Relaxed structures from a DFT study of gaseous WF6; name: tungsten hexafluoride

They can include metastable forms and fragments. An ion may have rearranged or come apart. Learned potentials proposed many of the starting structures.

The cation of WF6 (6 F and 1 W atoms, charge +1, doublet), relaxed in ωB97X-D3(BJ):
7
pbc="F F F"
W 0.249 -0.114 -0.189
F -1.12 -1.264 -0.383
F 1.572 -0.722 -1.189
F 0.844 1.394 0.59
F -1.601 0.728 1.213
F 0.631 -0.96 1.356
F -0.576 0.938 -1.397

The anion of WF6 (6 F and 1 W atoms, charge -1, doublet), relaxed in ωB97X-D3(BJ):
7
pbc="F F F"
W 0 0 0
F -1.276 -1.323 -0.473
F 1.277 -0.911 -1.104
F 1.276 1.323 0.474
F -1.277 0.912 1.103
F 0.634 -1.003 1.476
F -0.635 1.003 -1.476
